Relaxed structures from a DFT study of one triplet O2 molecule in organosilicate glass (SiCOH) with CH2 as a quarter of its bridges (modelled as Si32C16O48H32)

They can include metastable forms, forms that only their symmetry keeps from distorting, and reference structures, such as a clean host or a free molecule. Many lattices were held, and may come from another functional. Learned potentials proposed many of the starting structures, and made any amorphous part.

A cell of the film with one added O2 (16 C, 32 H, 50 O and 32 Si atoms, net moment 2 μB), relaxed in r2SCAN+rVV10:
130
Lattice="11.8382 0.1619 0.2626 0.1612 11.999 0.07 0.2624 0.0721 12.0268" pbc="T T T"
C 9.446 9.139 0.269
O 8.094 4.074 0.471
O 4.812 1.437 0.817
H 9.863 10.035 0.751
H 1.362 0.913 0.882
O 8.366 6.615 0.943
O 2.406 9.808 0.978
H 7.44 11.528 1.037
H 4.126 3.864 1.384
Si 8.552 8.115 1.572
Si 5.916 9.692 1.553
O 10.133 1.891 1.666
H 7.29 2.49 1.727
Si 8.071 5.183 1.659
O 9.719 0.744 1.771
C 6.707 11.341 1.831
O 7.061 8.625 1.978
Si 5.62 0.892 2.139
H 1.107 4.854 2.143
O 6.621 5.124 2.376
C 4.09 4.063 2.462
H 10.321 4.816 2.464
H 2.494 7.361 2.48
O 4.606 9.503 2.488
Si 2.988 9.664 2.479
C 6.701 2.288 2.629
H 3.92 5.149 2.565
H 7.308 11.163 2.74
H 0.258 3.454 2.816
O 2.34 1.699 2.889
H 10.58 8.304 2.931
C 1.04 4.194 3.018
C 9.357 4.964 2.973
Si 5.83 3.868 3.13
H 1.113 8.287 3.051
C 9.537 8.041 3.159
C 2.2 8.171 3.164
O 2.577 11.033 3.244
Si 2.637 3.277 3.278
O 4.611 0.542 3.389
H 7.406 1.993 3.412
H 9.18 4.054 3.564
Si 3.014 0.44 3.699
H 9.167 8.834 3.824
Si 9.652 6.431 4.103
Si 0.632 5.166 4.526
O 11.202 6.323 4.619
O 3.013 3.289 4.875
O 1.917 6.064 4.932
Si 2.475 7.58 4.87
C 6.033 4.105 4.981
H 6.905 0.762 5.106
H 7.004 4.625 5.052
H 5.284 4.837 5.324
O 4.05 7.539 5.275
O 8.691 6.403 5.434
C 2.638 0.584 5.483
H 1.556 0.428 5.594
H 8.251 1.791 5.616
O 0.326 4.137 5.753
C 7.29 1.364 5.941
O 1.699 8.539 5.915
H 8.955 10.668 5.854
Si 3.114 2.236 6.115
O 6.511 7.642 6.141
H 3.288 11.771 6.094
Si 6.129 2.775 6.287
Si 4.979 7.967 6.517
O 4.637 2.219 6.662
Si 7.899 7.024 6.704
O 4.771 9.537 6.839
C 9.132 10.978 6.896
H 10.02 11.632 6.853
Si 0.98 3.978 7.221
O 11.178 9.037 7.244
Si 7.598 0.151 7.309
O 2.105 2.816 7.255
Si 0.924 8.915 7.271
O 8.728 8.204 7.417
O 6.737 3.429 7.654
O 1.67 5.371 7.691
O 1.331 10.438 7.672
O 6.334 11.422 7.657
O 7.578 5.907 7.831
O 4.553 7.163 7.848
Si 9.7 9.448 7.776
Si 5.068 10.546 8.076
O 3.736 11.422 8.333
O 1.312 7.856 8.445
O 11.623 3.8 8.522
Si 6.884 4.681 8.637
O 8.049 0.868 8.71
Si 2.201 11.159 8.848
Si 1.596 6.345 8.991
O 1.46 0.631 9.179
O 5.405 5.09 9.181
Si 4.586 6.476 9.306
H 3.891 2.243 9.421
O 9.832 9.638 9.396
O 5.38 9.751 9.437
O 3.042 6.275 9.755
O 7.78 4.271 9.908
Si 11.658 4.095 10.127
H 11.193 6.461 10.214
H 2.781 9.179 10.181
Si 7.683 0.716 10.274
C 2.143 10.06 10.309
C 12.112 5.883 10.396
O 5.346 7.374 10.418
O 7.617 8.776 10.393
H 1.113 9.697 10.426
O 6.088 0.737 10.5
Si 1.801 1.577 10.5
C 3.58 2.142 10.471
O 0.889 2.924 10.532
Si 6.014 8.834 10.594
O 10.215 3.765 10.739
Si 8.886 9.743 10.72
H 3.636 3.147 10.908
O 8.421 11.3 10.9
Si 8.66 3.54 11.04
O 8.35 1.945 11.094
H 0.556 5.896 11.179
Si 4.719 0.991 11.34
O 4.155 11.55 11.594
Si 2.64 10.973 11.809
H 0.349 0.223 11.927
C 1.416 0.479 11.958
H 10.577 8.586 12.031
O 5.725 9.412 12.06

A cell of the film with one added O2 (16 C, 32 H, 50 O and 32 Si atoms, net moment 2 μB), relaxed in r2SCAN+rVV10:
130
Lattice="11.8382 0.1619 0.2626 0.1612 11.999 0.07 0.2624 0.0721 12.0268" pbc="T T T"
O 8.107 4.054 0.425
H 9.865 10.018 0.701
H 1.392 0.93 0.831
O 4.821 1.42 0.768
O 8.372 6.599 0.892
O 2.396 9.81 0.928
H 7.46 11.514 1.012
H 4.136 3.847 1.333
Si 8.549 8.1 1.52
Si 5.916 9.684 1.501
Si 8.079 5.167 1.61
H 7.313 2.468 1.693
C 6.715 11.327 1.795
O 7.054 8.606 1.918
Si 5.626 0.88 2.093
H 1.122 4.86 2.09
O 6.628 5.11 2.326
O 9.995 0.691 2.413
C 4.099 4.051 2.411
H 10.327 4.799 2.422
H 2.496 7.357 2.43
O 4.602 9.499 2.432
Si 2.984 9.662 2.426
H 3.932 5.139 2.508
C 6.709 2.274 2.586
H 7.299 11.142 2.713
O 2.34 1.697 2.838
H 0.266 3.458 2.754
C 9.361 4.95 2.927
H 10.569 8.304 2.889
C 1.05 4.197 2.962
H 1.112 8.28 3.001
Si 5.838 3.856 3.082
C 9.527 8.031 3.112
C 2.2 8.168 3.114
Si 2.642 3.274 3.226
O 2.573 11.031 3.194
O 4.61 0.536 3.34
O 10.446 1.393 3.309
H 7.4 1.976 3.38
H 9.18 4.043 3.521
Si 3.013 0.436 3.649
H 9.146 8.82 3.776
Si 9.652 6.42 4.053
Si 0.635 5.164 4.472
O 11.203 6.32 4.565
O 3.016 3.286 4.824
Si 2.477 7.578 4.82
C 6.037 4.096 4.933
O 1.917 6.063 4.883
H 7.009 4.614 5.006
H 6.913 0.757 5.056
O 4.053 7.533 5.224
H 5.287 4.828 5.273
C 2.629 0.583 5.431
O 8.692 6.389 5.386
H 1.545 0.434 5.535
H 8.257 1.786 5.574
O 0.329 4.132 5.696
H 8.924 10.637 5.803
C 7.295 1.358 5.894
O 1.703 8.539 5.865
H 3.27 11.767 6.046
Si 3.113 2.232 6.064
O 6.515 7.636 6.093
Si 6.129 2.765 6.24
Si 4.981 7.959 6.467
O 4.637 2.206 6.607
Si 7.899 7.01 6.655
O 4.771 9.53 6.788
C 9.12 10.957 6.839
H 10.007 11.609 6.774
O 2.108 2.817 7.205
Si 0.979 3.976 7.166
Si 0.924 8.914 7.219
O 11.178 9.031 7.191
Si 7.757 12.138 7.329
O 8.734 8.183 7.374
O 6.727 3.415 7.614
O 1.664 5.371 7.636
O 1.325 10.438 7.622
O 6.326 11.421 7.603
Si 9.698 9.434 7.726
O 7.574 5.891 7.778
O 4.556 7.154 7.797
Si 5.064 10.541 8.024
O 3.73 11.413 8.283
O 1.314 7.856 8.394
O 11.62 3.795 8.464
Si 6.88 4.669 8.592
O 8.052 0.85 8.661
Si 2.195 11.158 8.799
Si 1.592 6.343 8.937
O 1.462 0.633 9.13
O 5.403 5.085 9.138
Si 4.583 6.47 9.258
O 9.83 9.629 9.345
H 3.899 2.245 9.374
O 5.381 9.746 9.384
O 3.038 6.269 9.701
O 7.778 4.263 9.864
Si 11.656 4.092 10.069
H 11.185 6.458 10.148
H 2.763 9.179 10.14
Si 7.683 0.702 10.225
C 12.103 5.882 10.337
O 7.614 8.764 10.342
C 2.127 10.063 10.263
O 6.087 0.722 10.448
Si 1.805 1.581 10.448
C 3.586 2.14 10.423
O 5.338 7.372 10.37
H 1.095 9.704 10.376
O 0.897 2.931 10.472
Si 6.012 8.83 10.543
O 10.216 3.751 10.682
Si 8.884 9.731 10.669
H 3.643 3.144 10.864
O 8.42 11.287 10.855
O 8.348 1.933 11.042
Si 8.662 3.526 10.99
H 0.541 5.897 11.122
Si 4.72 0.982 11.289
O 4.145 11.546 11.539
Si 2.627 10.977 11.76
H 0.344 0.26 11.909
C 1.418 0.493 11.914
H 10.574 8.569 11.979
O 5.725 9.417 12.005
C 9.707 9.196 12.244

A cell of the film with one added O2 (16 C, 32 H, 50 O and 32 Si atoms, net moment 2 μB), relaxed in r2SCAN+rVV10:
130
Lattice="11.8382 0.1619 0.2626 0.1612 11.999 0.07 0.2624 0.0721 12.0268" pbc="T T T"
C 1.179 0.447 0.04
H 0.104 0.223 0.057
C 9.447 9.101 0.29
O 8.058 4.047 0.527
H 9.897 9.981 0.772
O 4.815 1.416 0.887
H 1.438 0.952 0.979
O 8.344 6.592 0.985
O 2.421 9.822 1.053
H 7.455 11.526 1.122
H 4.133 3.846 1.474
Si 8.553 8.092 1.607
Si 5.928 9.688 1.621
Si 8.062 5.162 1.713
H 7.301 2.479 1.808
C 6.717 11.334 1.91
O 7.074 8.617 2.036
Si 5.623 0.883 2.213
H 1.123 4.875 2.232
H 10.332 4.822 2.487
O 6.629 5.11 2.463
C 4.098 4.056 2.55
H 3.936 5.144 2.642
H 2.511 7.361 2.562
O 4.619 9.5 2.559
Si 3.002 9.667 2.553
C 6.706 2.276 2.706
H 7.308 11.152 2.824
H 0.262 3.474 2.888
H 10.61 8.225 2.918
O 2.344 1.706 2.975
C 9.37 4.948 3.005
C 1.047 4.209 3.102
H 1.126 8.29 3.123
Si 5.837 3.854 3.217
C 9.562 8.013 3.176
C 2.213 8.176 3.24
O 2.587 11.034 3.322
Si 2.638 3.283 3.366
O 4.614 0.542 3.466
H 7.405 1.972 3.49
H 9.212 4.032 3.591
Si 3.017 0.442 3.779
H 9.245 8.834 3.833
Si 9.643 6.414 4.141
Si 0.624 5.176 4.611
O 11.178 6.312 4.697
O 3.003 3.296 4.965
O 1.896 6.091 5.022
Si 2.481 7.595 4.951
C 6.039 4.082 5.071
H 7.018 4.586 5.144
H 6.885 0.749 5.156
H 5.3 4.825 5.413
O 8.645 6.395 5.445
O 4.058 7.529 5.353
H 1.54 0.425 5.649
C 2.623 0.584 5.559
H 8.235 1.757 5.696
O 0.324 4.15 5.84
C 7.268 1.332 6.005
O 1.719 8.576 5.99
H 8.481 10.35 5.963
Si 3.094 2.233 6.198
O 6.533 7.712 6.229
H 3.266 11.772 6.178
Si 6.113 2.741 6.37
H 9.795 11.387 6.457
Si 4.983 7.974 6.594
O 4.617 2.198 6.738
Si 7.891 6.991 6.75
O 4.718 9.534 6.922
C 8.944 10.813 6.851
O 11.133 1.361 6.96
O 2.093 2.82 7.343
Si 0.979 3.994 7.307
Si 0.915 8.945 7.332
O 11.175 9.079 7.275
Si 7.711 12.094 7.426
O 8.8 8.067 7.528
O 6.265 11.432 7.741
O 6.708 3.363 7.76
O 1.679 5.384 7.771
O 7.516 5.845 7.824
Si 9.675 9.4 7.811
O 1.301 10.467 7.756
O 4.586 7.144 7.917
O 10.852 0.971 8.086
Si 5.015 10.541 8.161
O 3.695 11.425 8.426
O 1.294 7.876 8.503
O 11.624 3.835 8.616
O 8.05 0.791 8.748
Si 6.86 4.648 8.698
Si 2.162 11.178 8.944
Si 1.595 6.371 9.06
O 1.45 0.657 9.283
O 5.391 5.068 9.265
Si 4.594 6.469 9.381
O 9.813 9.66 9.421
H 3.893 2.253 9.492
O 5.33 9.734 9.514
O 3.043 6.308 9.822
O 7.798 4.291 9.956
Si 11.667 4.127 10.221
Si 7.692 0.701 10.319
H 11.197 6.489 10.295
H 2.707 9.188 10.274
O 7.601 8.795 10.42
C 2.088 10.081 10.405
C 3.594 2.157 10.545
C 12.119 5.917 10.478
O 5.362 7.359 10.495
H 1.051 9.743 10.534
O 6.1 0.738 10.564
Si 1.81 1.607 10.596
O 0.901 2.957 10.623
Si 6.003 8.832 10.659
O 10.223 3.8 10.836
Si 8.882 9.743 10.757
H 3.668 3.161 10.981
O 8.431 11.298 10.98
O 8.374 1.946 11.098
Si 8.663 3.544 11.091
H 0.569 5.941 11.258
Si 4.727 0.989 11.401
O 4.151 11.551 11.632
Si 2.633 10.994 11.89
H 10.555 8.525 12.036
O 5.734 9.413 12.127

A cell of the film with one added O2 (16 C, 32 H, 50 O and 32 Si atoms, net moment 2 μB), relaxed in r2SCAN+rVV10:
130
Lattice="12.4767 0.0585 -0.1955 0.0595 11.8126 0.023 -0.1961 0.0232 11.8297" pbc="T T T"
Si 1.952 10.9 0.058
H 2.288 3.839 0.16
C 2.33 2.776 0.425
C 10.299 0.242 0.509
H 7.668 8.533 0.498
H 1.287 2.469 0.595
O 0.488 11.215 0.616
Si 6.722 6.271 0.683
H 9.405 11.55 0.743
H 10.156 1.294 0.788
H 8.905 7.351 0.912
H 7.442 3.919 0.965
H 2.47 5.889 1.012
O 5.187 6.748 1.098
C 7.875 7.667 1.144
O 2.951 10.724 1.317
O 5.347 11.781 1.26
Si 11.751 11.298 1.49
C 7.171 4.733 1.649
O 4.739 3.266 1.905
O 11.414 9.746 1.918
Si 3.225 2.686 2.045
H 11.956 5.088 2.001
C 2.521 6.255 2.045
H 1.954 7.197 2.067
Si 4.034 11.544 2.189
H 8.048 4.932 2.28
Si 4.289 6.639 2.464
O 3.325 1.152 2.603
Si 5.816 4.162 2.746
Si 7.861 8.263 2.897
C 12.23 0.459 2.958
H 0.827 0.608 3.036
H 11.73 1.436 2.952
C 12.347 4.979 3.021
O 2.374 3.566 3.113
O 9.265 8.994 3.243
O 6.646 9.313 3.167
H 12.128 3.945 3.332
Si 1.743 5.078 3.252
O 4.985 5.442 3.347
O 4.345 8.015 3.329
Si 10.873 9.082 3.301
O 11.541 7.626 3.521
O 4.42 10.673 3.478
Si 5.178 9.292 3.857
O 6.438 3.289 3.958
O 7.65 7.059 3.983
H 9.042 1.973 4.091
Si 11.462 6.129 4.185
O 9.867 5.742 4.342
O 11.29 10.052 4.516
H 9.783 3.469 4.638
O 2.165 5.654 4.717
Si 12.032 11.503 4.655
C 9.119 2.657 4.953
Si 8.549 6.315 5.12
Si 7.411 3.334 5.263
O 10.994 0.657 5.49
O 5.262 9.247 5.477
H 1.558 10.203 5.509
H 1.789 0.133 5.625
C 1.107 11.154 5.816
C 7.516 5.038 5.944
C 12.196 6.026 5.894
H 6.501 5.454 6.012
Si 9.874 1.541 6.23
Si 1.526 5.54 6.212
O 6.664 2.36 6.349
O 9.067 7.347 6.276
O 6.24 11.567 6.295
H 1.395 3.059 6.396
H 12.024 7 6.374
H 11.594 5.302 6.461
H 3.008 3.71 6.654
Si 6.047 10.003 6.668
O 8.632 0.618 6.753
C 1.946 3.858 6.911
O 7.509 9.344 6.854
Si 7.05 0.93 6.966
H 7.89 4.946 6.974
O 2.274 6.657 7.134
H 5.012 6.93 7.27
O 10.609 2.229 7.528
Si 8.46 8.214 7.509
O 11.648 10.485 7.589
Si 0.639 11.14 7.586
O 0.449 0.881 8.035
H 5.064 5.321 7.973
O 5.215 9.878 8.063
C 4.88 6.379 8.216
O 9.69 8.856 8.321
Si 11.869 1.957 8.531
O 7.579 7.281 8.504
O 1.678 10.315 8.528
O 6.725 0.982 8.556
Si 3.069 6.604 8.566
H -0.08 7.479 8.601
Si 1.728 3.702 8.742
O 10.074 5.364 8.675
Si 11.077 9.539 8.789
O 0.144 3.311 9.013
O 2.83 8.054 9.263
O 2.621 2.495 9.399
Si 6.217 6.951 9.377
C -0.091 8.238 9.393
Si 1.58 9.042 9.542
C 2.233 5.287 9.598
Si 5.737 9.855 9.606
O 7.274 10.434 9.623
O 9.021 0.588 9.738
Si 7.481 0.223 9.768
O 10.329 5.564 9.856
O 11.432 1.315 9.961
H 1.333 5.768 10.011
H 12.148 7.786 10.139
O 5.758 8.341 10.128
O 10.84 10.49 10.094
Si 10.389 0.193 10.519
H 2.877 5.052 10.455
H 7.609 5.35 10.573
O 4.901 10.819 10.611
H 5.928 4.882 10.651
C 6.597 5.754 10.723
Si 2.801 1.805 10.849
O 2.116 0.336 10.9
O 4.397 1.584 11.064
O 1.753 9.549 11.069
O 6.824 0.659 11.189
Si 5.273 0.306 11.494

A cell of the film with one added O2 (16 C, 32 H, 50 O and 32 Si atoms, net moment 2 μB), relaxed in r2SCAN+rVV10:
130
Lattice="12.4767 0.0585 -0.1955 0.0595 11.8126 0.023 -0.1961 0.0232 11.8297" pbc="T T T"
Si 1.951 10.901 0.061
H 2.285 3.84 0.163
C 2.328 2.777 0.428
C 10.298 0.244 0.512
H 7.675 8.534 0.507
H 1.284 2.47 0.6
O 0.489 11.219 0.621
Si 6.724 6.273 0.688
H 9.407 11.548 0.744
H 10.15 1.295 0.793
H 8.908 7.349 0.926
H 7.446 3.922 0.961
H 2.472 5.887 1.016
O 5.19 6.751 1.103
C 7.879 7.667 1.153
O 2.954 10.724 1.316
O 5.349 11.783 1.265
Si 11.75 11.302 1.494
C 7.174 4.732 1.65
O 4.739 3.264 1.907
O 11.411 9.749 1.92
Si 3.224 2.686 2.048
H 11.957 5.088 2.009
C 2.523 6.253 2.048
H 1.957 7.195 2.069
Si 4.035 11.544 2.192
H 8.05 4.927 2.282
Si 4.291 6.638 2.468
O 3.324 1.151 2.605
Si 5.818 4.16 2.747
Si 7.862 8.264 2.907
C 12.228 0.462 2.962
H 0.824 0.615 3.039
H 11.724 1.437 2.959
C 12.349 4.979 3.029
O 2.377 3.565 3.118
O 6.645 9.311 3.178
H 12.129 3.945 3.338
Si 1.745 5.078 3.258
O 4.988 5.44 3.348
O 4.344 8.013 3.336
O 9.264 8.999 3.252
Si 10.873 9.083 3.302
O 11.536 7.625 3.516
O 4.418 10.671 3.48
Si 5.174 9.291 3.863
O 6.443 3.288 3.957
O 7.653 7.058 3.992
H 9.047 1.969 4.094
Si 11.464 6.131 4.19
O 9.871 5.738 4.349
O 11.297 10.049 4.519
H 9.787 3.464 4.641
O 2.167 5.654 4.721
Si 12.035 11.502 4.658
C 9.123 2.653 4.956
Si 8.553 6.312 5.127
Si 7.414 3.331 5.263
O 10.995 0.653 5.495
O 5.254 9.25 5.484
H 1.566 10.208 5.513
H 1.79 0.139 5.628
C 1.111 11.158 5.819
C 7.522 5.033 5.949
C 12.202 6.054 5.898
H 6.508 5.449 6.027
Si 9.876 1.538 6.234
Si 1.527 5.546 6.216
O 6.664 2.357 6.346
H 12.061 7.049 6.344
O 9.074 7.342 6.285
O 6.242 11.563 6.303
H 1.384 3.065 6.401
H 11.588 5.365 6.497
H 3 3.71 6.654
Si 6.044 10 6.673
O 8.634 0.617 6.76
C 1.94 3.862 6.914
O 7.503 9.332 6.855
Si 7.051 0.93 6.969
H 7.903 4.935 6.977
O 2.284 6.658 7.137
H 5.017 6.936 7.275
O 10.612 2.228 7.53
Si 8.462 8.212 7.514
O 11.651 10.491 7.59
Si 0.643 11.143 7.589
O 0.454 0.885 8.039
H 5.069 5.327 7.978
O 5.215 9.878 8.07
C 4.886 6.385 8.222
O 9.687 8.869 8.319
Si 11.872 1.959 8.534
O 7.589 7.275 8.512
O 1.678 10.314 8.53
O 6.726 0.991 8.559
Si 3.074 6.606 8.571
H -0.086 7.485 8.597
Si 1.729 3.705 8.746
Si 11.076 9.545 8.79
O 0.145 3.314 9.019
O 2.828 8.055 9.269
O 2.621 2.496 9.402
Si 6.224 6.954 9.383
C -0.096 8.241 9.393
Si 1.577 9.042 9.545
C 2.24 5.287 9.603
Si 5.742 9.859 9.611
O 7.277 10.443 9.624
O 9.022 0.601 9.744
Si 7.482 0.232 9.771
O 11.434 1.319 9.964
H 1.344 5.77 10.019
H 12.14 7.785 10.137
O 5.769 8.345 10.134
O 10.837 10.497 10.094
Si 10.389 0.199 10.522
O 10.223 4.667 10.503
H 2.886 5.049 10.458
H 7.609 5.352 10.575
O 4.904 10.82 10.617
H 5.928 4.885 10.657
C 6.598 5.757 10.729
O 2.114 0.337 10.902
Si 2.799 1.806 10.852
O 4.395 1.585 11.069
O 1.748 9.55 11.072
O 6.824 0.666 11.192
Si 5.274 0.309 11.499
O 10.465 4.004 11.504

A cell of the film with one added O2 (16 C, 32 H, 50 O and 32 Si atoms, net moment 2 μB), relaxed in r2SCAN+rVV10:
130
Lattice="12.4767 0.0585 -0.1955 0.0595 11.8126 0.023 -0.1961 0.0232 11.8297" pbc="T T T"
Si 1.957 10.901 0.055
H 2.288 3.84 0.16
C 2.333 2.777 0.425
C 10.306 0.25 0.507
H 7.657 8.552 0.516
H 1.29 2.468 0.595
O 0.493 11.216 0.615
Si 6.717 6.289 0.704
H 9.409 11.569 0.747
H 10.175 1.306 0.778
H 8.897 7.371 0.924
H 7.453 3.943 0.976
H 2.47 5.893 1.021
O 5.18 6.758 1.115
C 7.869 7.687 1.161
O 2.957 10.725 1.312
O 5.354 11.783 1.267
Si 11.755 11.3 1.488
C 7.171 4.748 1.665
O 4.741 3.268 1.909
O 11.408 9.748 1.91
Si 3.227 2.687 2.046
H 11.949 5.059 2.021
C 2.517 6.255 2.055
H 1.949 7.196 2.078
Si 4.036 11.545 2.191
H 8.044 4.949 2.301
Si 4.283 6.64 2.481
O 3.326 1.153 2.602
Si 5.816 4.163 2.755
Si 7.862 8.28 2.913
C 12.24 0.453 2.958
H 0.836 0.598 3.033
H 11.743 1.432 2.957
C 12.346 4.967 3.041
O 2.376 3.564 3.116
O 6.641 9.321 3.188
Si 1.741 5.074 3.261
O 4.34 8.015 3.348
O 9.263 9.018 3.256
Si 10.874 9.081 3.294
H 12.135 3.936 3.368
O 4.982 5.44 3.358
O 11.523 7.614 3.493
O 4.412 10.674 3.482
Si 5.169 9.295 3.87
O 6.439 3.284 3.962
O 7.66 7.07 3.993
H 9.042 1.977 4.089
Si 11.46 6.13 4.19
O 9.87 5.734 4.361
O 11.321 10.032 4.514
H 9.785 3.467 4.646
O 2.167 5.653 4.723
Si 12.043 11.493 4.652
C 9.121 2.654 4.956
Si 8.549 6.315 5.13
Si 7.412 3.332 5.268
O 10.984 0.636 5.476
O 5.249 9.253 5.49
H 1.576 10.21 5.507
H 1.794 0.142 5.627
C 1.118 11.158 5.817
C 7.505 5.04 5.94
C 12.207 6.082 5.897
H 6.487 5.452 5.988
Si 9.88 1.53 6.225
Si 1.528 5.55 6.218
H 12.09 7.091 6.316
O 9.07 7.34 6.291
O 6.245 11.567 6.296
O 6.667 2.361 6.358
H 1.373 3.068 6.403
H 11.584 5.422 6.518
H 2.991 3.71 6.646
Si 6.044 10.006 6.675
O 8.636 0.618 6.763
C 1.932 3.863 6.914
O 7.504 9.338 6.856
Si 7.053 0.928 6.972
H 7.861 4.957 6.977
O 2.295 6.654 7.139
H 5.031 6.91 7.284
O 10.635 2.214 7.511
Si 8.462 8.217 7.516
O 11.659 10.494 7.595
Si 0.655 11.139 7.587
O 0.475 0.881 8.038
H 5.078 5.308 8.001
O 5.215 9.886 8.071
C 4.893 6.368 8.235
O 9.693 8.871 8.316
Si 11.884 1.95 8.529
O 7.586 7.286 8.518
O 1.691 10.306 8.523
O 6.723 0.97 8.561
Si 3.081 6.598 8.575
H -0.074 7.481 8.588
Si 1.731 3.703 8.747
Si 11.085 9.54 8.788
O 0.149 3.307 9.023
O 8.434 3.545 9.053
O 2.838 8.049 9.272
O 2.631 2.497 9.399
Si 6.225 6.955 9.393
C -0.086 8.235 9.385
Si 1.586 9.036 9.541
C 2.241 5.283 9.605
Si 5.736 9.857 9.614
O 7.276 10.428 9.634
O 9.025 0.576 9.737
Si 7.484 0.216 9.772
O 9.358 3.747 9.83
O 11.438 1.303 9.952
H 1.345 5.768 10.021
H 12.15 7.777 10.127
O 5.753 8.344 10.135
O 10.847 10.482 10.1
Si 10.395 0.186 10.517
H 2.887 5.044 10.46
H 7.67 5.46 10.628
O 4.903 10.824 10.619
H 6.03 4.86 10.657
C 6.627 5.78 10.748
Si 2.807 1.807 10.85
O 2.121 0.338 10.898
O 4.402 1.588 11.071
O 1.754 9.55 11.067
O 6.831 0.66 11.193
Si 5.279 0.31 11.502

A cell of the film with one added O2 (16 C, 32 H, 50 O and 32 Si atoms, net moment 2 μB), relaxed in r2SCAN+rVV10:
130
Lattice="12.4767 0.0585 -0.1955 0.0595 11.8126 0.023 -0.1961 0.0232 11.8297" pbc="T T T"
Si 1.977 10.906 0.022
H 2.311 3.843 0.137
C 2.354 2.78 0.402
C 10.332 0.26 0.471
H 7.678 8.524 0.471
H 1.311 2.47 0.567
O 0.514 11.222 0.58
H 10.208 1.317 0.741
Si 6.736 6.261 0.655
H 9.43 11.586 0.71
H 7.462 3.912 0.937
H 8.917 7.344 0.883
H 2.489 5.875 0.988
O 5.202 6.739 1.072
C 7.887 7.657 1.115
O 5.372 11.78 1.228
O 2.977 10.722 1.278
Si 11.774 11.303 1.452
C 7.191 4.725 1.622
O 4.761 3.26 1.88
O 11.426 9.75 1.869
Si 3.246 2.683 2.022
H 11.978 5.046 1.991
C 2.54 6.242 2.02
H 1.973 7.184 2.041
H 8.069 4.927 2.25
Si 4.057 11.54 2.156
Si 4.307 6.63 2.44
O 3.344 1.146 2.569
Si 5.839 4.154 2.721
C 12.257 0.447 2.927
H 11.762 1.427 2.93
Si 7.875 8.255 2.867
H 0.855 0.591 3.009
C 12.373 4.963 3.012
O 2.402 3.559 3.099
O 6.659 9.3 3.139
Si 1.767 5.07 3.235
O 9.275 8.999 3.195
Si 10.883 9.077 3.246
H 12.16 3.935 3.348
O 5.009 5.435 3.322
O 4.358 8.007 3.304
O 11.543 7.615 3.448
O 4.438 10.667 3.446
Si 5.191 9.284 3.829
O 6.462 3.278 3.929
O 7.681 7.054 3.96
H 9.07 1.954 4.053
Si 11.483 6.134 4.15
O 9.895 5.726 4.316
O 11.298 10.035 4.472
H 9.813 3.452 4.589
Si 12.051 11.479 4.617
O 2.187 5.662 4.693
C 9.151 2.642 4.912
Si 8.577 6.301 5.094
Si 7.443 3.319 5.228
O 5.277 9.244 5.449
H 1.813 0.066 5.546
O 11.026 0.644 5.453
H 1.546 10.142 5.488
O 3.805 1.436 5.673
C 1.12 11.111 5.774
C 7.545 5.021 5.913
C 12.224 6.106 5.859
H 6.529 5.433 5.985
Si 9.914 1.535 6.193
Si 1.543 5.575 6.188
O 6.312 11.541 6.249
O 6.705 2.341 6.315
H 12.107 7.12 6.265
O 9.104 7.321 6.256
H 1.434 3.088 6.366
H 11.601 5.454 6.488
H 3.023 3.783 6.638
Si 6.081 9.987 6.635
O 8.682 0.611 6.734
O 7.53 9.303 6.822
Si 7.098 0.913 6.933
O 3.786 1.159 6.867
C 1.958 3.897 6.893
H 7.922 4.928 6.942
O 2.309 6.683 7.106
H 5.046 6.935 7.236
O 10.653 2.234 7.481
Si 8.495 8.193 7.486
Si 0.671 11.145 7.548
O 11.675 10.505 7.57
H 5.09 5.325 7.938
O 0.497 0.894 7.98
O 5.248 9.886 8.03
C 4.913 6.384 8.182
O 9.723 8.859 8.281
O 6.754 0.968 8.519
Si 11.909 1.958 8.488
Si 3.103 6.619 8.537
O 7.626 7.259 8.491
H -0.047 7.493 8.547
O 1.71 10.323 8.492
Si 1.75 3.723 8.722
Si 11.106 9.543 8.758
O 0.171 3.314 8.992
O 2.869 8.07 9.235
Si 6.25 6.945 9.349
C -0.058 8.243 9.349
O 2.648 2.519 9.379
Si 1.612 9.05 9.505
C 2.261 5.308 9.574
Si 5.769 9.854 9.574
O 7.307 10.43 9.596
Si 7.51 0.22 9.737
O 9.048 0.592 9.706
O 11.469 1.298 9.908
H 1.366 5.799 9.984
H 12.182 7.781 10.09
O 5.792 8.339 10.092
O 10.856 10.481 10.07
H 2.903 5.074 10.433
Si 10.418 0.192 10.481
H 7.617 5.33 10.547
H 5.931 4.879 10.621
O 4.93 10.818 10.578
C 6.609 5.744 10.695
Si 2.827 1.814 10.822
O 2.142 0.345 10.866
O 4.423 1.585 11.032
O 1.774 9.557 11.032
O 6.849 0.66 11.155
Si 5.298 0.306 11.462
